Relaxed structures: F-43m BAs(110) on P3221 SiO2(10-11)

4 cells of BAs(110) on 2 of SiO2(10-11), with [001] along [1-210]; the film is strained by +2.0% and +1.2% in the plane and −0.3% along its normal. The learned potential PET-MAD placed the film on the substrate, for up to three pairs of terminations. DFT then relaxed up to 6 Å on each side of the interface, with the rest of the substrate held and the rest of the film rigid, and the same atoms of each slab alone.

The interface (56 As, 56 B, 72 O and 36 Si atoms), relaxed in r2SCAN+rVV10:
220
Lattice="4.874 0 0 0 13.6808 0 0 0 56" pbc="T T F"
O 3.217 0.142 6.867
O 0.78 6.982 6.867
O 3.18 5.485 7.014
O 0.743 12.325 7.014
Si 2.142 6.693 7.478
Si 4.579 13.533 7.478
O 1.702 3.316 7.599
O 4.139 10.157 7.599
Si 2.88 4.304 8.057
Si 0.443 11.144 8.057
O 0.51 1.047 8.212
O 2.947 7.887 8.212
Si 0.67 2.579 8.605
O 4.133 3.442 8.622
Si 3.107 9.419 8.605
O 1.696 10.282 8.622
O 1.983 5.482 9.056
O 4.42 12.323 9.056
O 1.455 2.608 10.054
O 3.892 9.449 10.054
O 3.413 0.697 10.425
Si 1.172 5.924 10.446
O 0.976 7.538 10.425
Si 3.609 12.764 10.446
O 4.59 5.261 10.647
O 2.153 12.101 10.647
Si 2.519 1.904 11.064
Si 0.082 8.745 11.064
O 3.544 3.045 11.643
O 2.13 5.372 11.622
O 1.107 9.886 11.643
O 4.567 12.213 11.622
Si 3.569 4.657 11.77
Si 1.132 11.497 11.77
O 1.675 1.264 12.28
O 4.112 8.105 12.28
O 4.112 5.041 13.238
O 1.675 11.881 13.238
Si 1.132 1.648 13.748
Si 3.569 8.488 13.748
O 4.529 1.033 13.943
O 1.107 3.26 13.875
O 2.092 7.874 13.943
O 3.544 10.1 13.875
Si 0.173 4.455 14.42
Si 2.61 11.295 14.42
O 2.092 1.036 14.896
O 4.529 7.876 14.896
O 1.107 5.65 14.965
O 3.544 12.49 14.965
Si 3.569 0.421 15.091
Si 1.132 7.262 15.091
O 4.112 3.869 15.601
O 1.675 10.709 15.601
O 4.112 0.805 16.56
O 1.675 7.645 16.56
Si 3.569 4.253 17.07
Si 1.132 11.093 17.07
O 3.544 5.864 17.196
O 1.107 12.705 17.196
O 2.092 3.638 17.265
O 4.529 10.478 17.265
Si 0.173 0.219 17.741
Si 2.61 7.059 17.741
O 4.529 3.641 18.218
O 2.092 10.481 18.218
O 1.107 1.414 18.286
O 3.544 8.255 18.286
Si 1.132 3.026 18.413
Si 3.569 9.866 18.413
O 1.675 6.474 18.923
O 4.112 13.314 18.923
O 1.675 3.41 19.881
O 4.112 10.25 19.881
Si 3.494 -0.001 20.358
Si 1.248 6.856 20.444
O 1.158 8.475 20.539
O 1.98 13.133 20.471
O 3.502 1.594 20.562
O 4.679 6.251 20.78
Si 0.223 9.688 21.035
Si 2.608 2.839 21.065
O 3.634 3.992 21.494
O 1.181 10.878 21.538
O 4.41 12.959 21.483
O 2.253 6.29 21.577
Si 1.069 12.486 21.638
Si 3.674 5.56 21.834
O 1.661 2.438 22.308
O 4.192 9.217 22.294
O 1.602 12.929 23.081
O 4.086 5.673 23.388
Si 3.759 9.578 23.794
Si 1.776 2.762 23.901
O 3.195 11.06 24.016
O 1.398 4.338 24.111
O 2.61 8.496 24.16
O 3.308 2.475 24.336
Si 2.594 12.542 24.274
O 3.824 13.566 24.365
Si 0.228 5.351 24.609
O 0.835 1.702 24.668
O 0.158 9.418 24.808
O 0.718 6.883 24.964
Si 4.197 1.307 25.089
Si 1.336 8.352 25.128
O 1.71 12.605 25.663
O 4.488 4.641 25.911
B 3.682 1.122 27.047
B 3.758 4.473 27.101
As 2.446 2.783 27.166
As 2.494 6.127 27.232
As 2.45 9.396 27.169
As 2.588 12.961 27.195
B 3.47 11.17 27.473
B 3.502 7.744 27.654
As 0.051 1.018 28.754
As 0.064 4.392 28.848
As 0.069 11.205 28.845
B 1.239 12.958 28.796
B 1.305 2.721 28.851
B 1.276 6.079 28.92
As 0.131 7.785 28.926
B 1.262 9.508 28.901
B 3.728 0.979 30.491
As 2.493 2.677 30.536
B 3.718 4.382 30.53
As 2.495 12.955 30.505
As 2.51 6.083 30.562
B 3.691 7.805 30.57
As 2.511 9.529 30.55
B 3.703 11.24 30.554
As 0.066 0.97 32.218
B 1.278 2.68 32.219
As 0.066 4.391 32.218
B 1.278 6.1 32.219
As 0.066 7.811 32.218
B 1.278 9.521 32.219
As 0.066 11.231 32.218
B 1.278 12.941 32.219
B 3.715 0.97 33.903
As 2.503 2.68 33.903
B 3.715 4.39 33.903
As 2.503 6.101 33.903
B 3.715 7.81 33.903
As 2.503 9.521 33.903
B 3.715 11.231 33.903
As 2.503 12.941 33.903
As 0.066 0.97 35.587
B 1.278 2.68 35.587
As 0.066 4.391 35.587
B 1.278 6.1 35.587
As 0.066 7.811 35.587
B 1.278 9.521 35.587
As 0.066 11.231 35.587
B 1.278 12.941 35.587
B 3.715 0.97 37.272
As 2.503 2.68 37.271
B 3.715 4.39 37.272
As 2.503 6.101 37.271
B 3.715 7.81 37.272
As 2.503 9.521 37.271
B 3.715 11.231 37.272
As 2.503 12.941 37.271
As 0.066 0.97 38.956
B 1.278 2.68 38.956
As 0.066 4.391 38.956
B 1.278 6.1 38.956
As 0.066 7.811 38.956
B 1.278 9.521 38.956
As 0.066 11.231 38.956
B 1.278 12.941 38.956
B 3.715 0.97 40.641
As 2.503 2.68 40.64
B 3.715 4.39 40.641
As 2.503 6.101 40.64
B 3.715 7.81 40.641
As 2.503 9.521 40.64
B 3.715 11.231 40.641
As 2.503 12.941 40.64
As 0.066 0.97 42.325
B 1.278 2.68 42.325
As 0.066 4.391 42.325
B 1.278 6.1 42.325
As 0.066 7.811 42.325
B 1.278 9.521 42.325
As 0.066 11.231 42.325
B 1.278 12.941 42.325
B 3.715 0.97 44.009
As 2.503 2.68 44.009
B 3.715 4.39 44.009
As 2.503 6.101 44.009
B 3.715 7.81 44.009
As 2.503 9.521 44.009
B 3.715 11.231 44.009
As 2.503 12.941 44.009
As 0.06 0.972 45.691
B 1.271 2.68 45.681
As 0.06 4.393 45.691
B 1.271 6.101 45.681
As 0.06 7.813 45.691
B 1.271 9.521 45.681
As 0.06 11.233 45.691
B 1.271 12.941 45.681
B 3.713 0.968 47.381
As 2.539 2.681 47.376
B 3.713 4.389 47.381
As 2.539 6.101 47.376
B 3.713 7.809 47.381
As 2.539 9.521 47.376
B 3.713 11.229 47.381
As 2.539 12.942 47.376
B 1.013 2.681 48.66
B 1.013 6.101 48.66
B 1.013 9.521 48.66
B 1.013 12.942 48.66
As 0.013 0.97 49.168
As 0.013 4.39 49.168
As 0.013 7.81 49.168
As 0.013 11.23 49.168

The strained slab of F-43m BAs(110) alone (56 As and 56 B atoms), relaxed in r2SCAN+rVV10:
112
Lattice="4.874 0 0 0 13.6808 0 0 0 35.84" pbc="T T F"
As 2.398 2.62 6.859
As 2.398 6.041 6.858
As 2.398 9.461 6.858
As 2.397 12.881 6.858
B 3.396 0.91 7.382
B 3.395 4.331 7.383
B 3.397 7.751 7.381
B 3.396 11.171 7.382
As 0.057 0.911 8.66
B 1.234 2.621 8.659
As 0.057 4.331 8.661
B 1.234 6.04 8.659
As 0.058 7.751 8.661
B 1.234 9.461 8.659
As 0.057 11.171 8.661
B 1.234 12.881 8.658
As 2.456 2.621 10.339
As 2.455 6.042 10.338
As 2.455 9.462 10.339
As 2.455 12.882 10.338
B 3.66 0.911 10.353
B 3.66 4.332 10.353
B 3.66 7.752 10.353
B 3.66 11.172 10.353
As 0.022 0.912 12.025
B 1.234 2.622 12.025
As 0.022 4.332 12.025
B 1.234 6.042 12.025
As 0.022 7.752 12.025
B 1.234 9.462 12.025
As 0.022 11.173 12.025
B 1.234 12.882 12.025
B 3.671 0.912 13.709
As 2.459 2.622 13.709
B 3.671 4.332 13.709
As 2.459 6.042 13.709
B 3.671 7.752 13.709
As 2.459 9.463 13.709
B 3.671 11.172 13.709
As 2.459 12.883 13.709
As 0.022 0.912 15.393
B 1.234 2.622 15.394
As 0.022 4.332 15.393
B 1.234 6.042 15.394
As 0.022 7.752 15.393
B 1.234 9.462 15.394
As 0.022 11.173 15.393
B 1.234 12.882 15.394
B 3.671 0.912 17.078
As 2.459 2.622 17.078
B 3.671 4.332 17.078
As 2.459 6.042 17.078
B 3.671 7.752 17.078
As 2.459 9.463 17.078
B 3.671 11.172 17.078
As 2.459 12.883 17.078
As 0.022 0.912 18.762
B 1.234 2.622 18.763
As 0.022 4.332 18.762
B 1.234 6.042 18.763
As 0.022 7.752 18.762
B 1.234 9.462 18.763
As 0.022 11.173 18.762
B 1.234 12.882 18.763
B 3.671 0.912 20.447
As 2.459 2.622 20.447
B 3.671 4.332 20.447
As 2.459 6.042 20.447
B 3.671 7.752 20.447
As 2.459 9.463 20.447
B 3.671 11.172 20.447
As 2.459 12.883 20.447
As 0.022 0.912 22.131
B 1.234 2.622 22.131
As 0.022 4.332 22.131
B 1.234 6.042 22.131
As 0.022 7.752 22.131
B 1.234 9.462 22.131
As 0.022 11.173 22.131
B 1.234 12.882 22.131
B 3.671 0.912 23.816
As 2.459 2.622 23.815
B 3.671 4.332 23.816
As 2.459 6.042 23.815
B 3.671 7.752 23.816
As 2.459 9.463 23.815
B 3.671 11.172 23.816
As 2.459 12.883 23.815
As 0.016 0.914 25.497
B 1.227 2.622 25.488
As 0.016 4.334 25.497
B 1.227 6.042 25.488
As 0.016 7.755 25.497
B 1.227 9.463 25.488
As 0.016 11.175 25.497
B 1.227 12.883 25.488
B 3.669 0.91 27.187
As 2.495 2.623 27.182
B 3.669 4.33 27.187
As 2.495 6.043 27.182
B 3.669 7.75 27.187
As 2.495 9.463 27.182
B 3.669 11.171 27.187
As 2.495 12.883 27.182
B 0.969 2.623 28.466
B 0.969 6.043 28.466
B 0.969 9.463 28.466
B 0.969 12.883 28.466
As 4.843 0.911 28.974
As 4.843 4.331 28.974
As 4.843 7.752 28.974
As 4.843 11.172 28.974

The interface (56 As, 56 B, 72 O and 36 Si atoms), relaxed in r2SCAN+rVV10:
220
Lattice="4.874 0 0 0 13.6808 0 0 0 57.6" pbc="T T F"
O 4.256 2.595 7.126
O 1.819 9.435 7.126
Si 3.633 3.105 8.419
Si 1.196 9.945 8.419
O 3.651 4.836 8.618
O 1.214 11.677 8.618
O 2.072 2.795 8.806
O 4.509 9.635 8.806
Si 3.029 5.871 9.581
Si 0.592 12.712 9.581
O 1.151 0.482 9.677
O 3.588 7.322 9.677
O 4.458 2.668 9.815
O 2.021 9.509 9.815
Si 1.095 2.146 9.868
Si 3.532 8.986 9.868
O 1.733 5.514 10.424
O 4.17 12.354 10.424
O 1.631 2.411 11.375
O 4.068 9.251 11.375
Si 1.123 5.906 11.898
Si 3.56 12.747 11.898
O 3.544 0.659 12.001
O 4.487 5.304 11.993
O 1.107 7.499 12.001
O 2.05 12.145 11.993
Si 2.595 1.862 12.527
Si 0.158 8.702 12.527
O 2.075 5.252 13.013
O 4.512 12.092 13.013
O 3.544 3.045 13.072
O 1.107 9.886 13.072
Si 3.569 4.657 13.199
Si 1.132 11.497 13.199
O 1.675 1.264 13.709
O 4.112 8.105 13.709
O 4.112 5.041 14.667
O 1.675 11.881 14.667
Si 1.132 1.648 15.177
Si 3.569 8.488 15.177
O 1.107 3.26 15.304
O 3.544 10.1 15.304
O 4.529 1.033 15.372
O 2.092 7.874 15.372
Si 0.173 4.455 15.849
Si 2.61 11.295 15.849
O 2.092 1.036 16.325
O 4.529 7.876 16.325
O 1.107 5.65 16.393
O 3.544 12.49 16.393
Si 3.569 0.421 16.52
Si 1.132 7.262 16.52
O 4.112 3.869 17.03
O 1.675 10.709 17.03
O 4.112 0.805 17.989
O 1.675 7.645 17.989
Si 3.569 4.253 18.498
Si 1.132 11.093 18.498
O 3.544 5.864 18.625
O 1.107 12.705 18.625
O 2.092 3.638 18.693
O 4.529 10.478 18.693
Si 0.173 0.219 19.17
Si 2.61 7.059 19.17
O 4.529 3.641 19.647
O 2.092 10.481 19.647
O 1.107 1.414 19.715
O 3.544 8.255 19.715
Si 1.132 3.026 19.842
Si 3.569 9.866 19.842
O 1.675 6.474 20.352
O 4.112 13.314 20.352
O 1.675 3.41 21.31
O 4.112 10.25 21.31
O 3.539 1.593 21.914
Si 1.318 6.907 21.896
Si 3.608 13.659 21.856
O 1.221 8.524 21.957
O 2.177 13.035 22.232
Si 2.795 2.934 22.364
O 4.736 6.434 22.354
Si 0.174 9.654 22.487
O 3.9 4.07 22.603
O 2.301 6.19 22.969
O 4.617 13.105 22.963
O 1.084 10.823 23.102
Si 3.753 5.541 23.237
Si 1.145 12.419 23.331
O 3.95 9.127 23.533
O 2.01 2.809 23.741
O 0.044 1.702 24.86
O 4.041 5.428 24.853
O 1.909 8.299 24.945
O 1.443 12.698 24.891
Si 3.262 9.203 24.984
Si 1.41 2.503 25.166
O 2.891 10.675 25.498
O 3.787 13.08 25.67
Si 3.978 0.954 25.92
O 4.338 8.48 25.938
O 2.524 1.699 26.012
O 1.063 3.868 25.969
Si 2.486 12.159 26.062
Si 0.054 5.112 26.183
Si 0.966 8.023 26.244
O 0.992 6.389 26.514
O 4.723 1.128 27.357
O 1.556 8.905 27.43
B 2.499 12.395 28.202
As 3.619 4.134 28.344
As 3.775 10.75 28.399
B 2.406 9.088 28.542
As 3.576 0.58 28.646
As 3.671 7.413 28.588
B 2.637 2.366 28.823
B 2.633 5.792 28.934
As 1.229 12.523 30.03
B 0.018 0.553 30.213
As 1.149 2.339 30.169
B 4.838 4.044 30.151
As 1.139 5.752 30.231
As 1.21 9.167 30.231
B 4.835 10.838 30.162
B 0.007 7.469 30.263
B 2.417 12.56 31.806
As 3.636 0.585 31.872
B 2.426 2.312 31.871
As 3.621 4.02 31.85
B 2.437 5.733 31.888
As 3.628 7.459 31.893
B 2.43 9.171 31.884
As 3.656 10.875 31.856
B 4.86 0.604 33.547
As 1.199 2.315 33.546
B 4.86 4.025 33.547
As 1.199 5.735 33.546
B 4.86 7.445 33.547
As 1.199 9.155 33.546
B 4.86 10.865 33.547
As 1.199 12.575 33.546
As 3.636 0.605 35.231
B 2.423 2.314 35.231
As 3.636 4.025 35.231
B 2.423 5.735 35.231
As 3.636 7.445 35.231
B 2.423 9.155 35.231
As 3.636 10.865 35.231
B 2.423 12.575 35.231
B 4.86 0.604 36.915
As 1.199 2.315 36.915
B 4.86 4.025 36.915
As 1.199 5.735 36.915
B 4.86 7.445 36.915
As 1.199 9.155 36.915
B 4.86 10.865 36.915
As 1.199 12.575 36.915
As 3.636 0.605 38.599
B 2.423 2.314 38.6
As 3.636 4.025 38.599
B 2.423 5.735 38.6
As 3.636 7.445 38.599
B 2.423 9.155 38.6
As 3.636 10.865 38.599
B 2.423 12.575 38.6
B 4.86 0.604 40.284
As 1.199 2.315 40.284
B 4.86 4.025 40.284
As 1.199 5.735 40.284
B 4.86 7.445 40.284
As 1.199 9.155 40.284
B 4.86 10.865 40.284
As 1.199 12.575 40.284
As 3.636 0.605 41.968
B 2.423 2.314 41.968
As 3.636 4.025 41.968
B 2.423 5.735 41.968
As 3.636 7.445 41.968
B 2.423 9.155 41.968
As 3.636 10.865 41.968
B 2.423 12.575 41.968
B 4.86 0.604 43.653
As 1.199 2.315 43.652
B 4.86 4.025 43.653
As 1.199 5.735 43.652
B 4.86 7.445 43.653
As 1.199 9.155 43.652
B 4.86 10.865 43.653
As 1.199 12.575 43.652
As 3.636 0.605 45.337
B 2.423 2.314 45.337
As 3.636 4.025 45.337
B 2.423 5.735 45.337
As 3.636 7.445 45.337
B 2.423 9.155 45.337
As 3.636 10.865 45.337
B 2.423 12.575 45.337
B 4.868 0.605 47.009
As 1.204 2.317 47.019
B 4.868 4.025 47.009
As 1.204 5.737 47.019
B 4.868 7.445 47.009
As 1.204 9.157 47.019
B 4.868 10.866 47.009
As 1.204 12.578 47.019
As 3.599 0.605 48.704
B 2.425 2.313 48.709
As 3.599 4.025 48.704
B 2.425 5.733 48.709
As 3.599 7.446 48.704
B 2.425 9.153 48.709
As 3.599 10.866 48.704
B 2.425 12.574 48.709
B 0.251 0.605 49.987
B 0.251 4.026 49.987
B 0.251 7.446 49.987
B 0.251 10.866 49.987
As 1.252 2.314 50.496
As 1.252 5.734 50.496
As 1.252 9.154 50.496
As 1.252 12.575 50.496
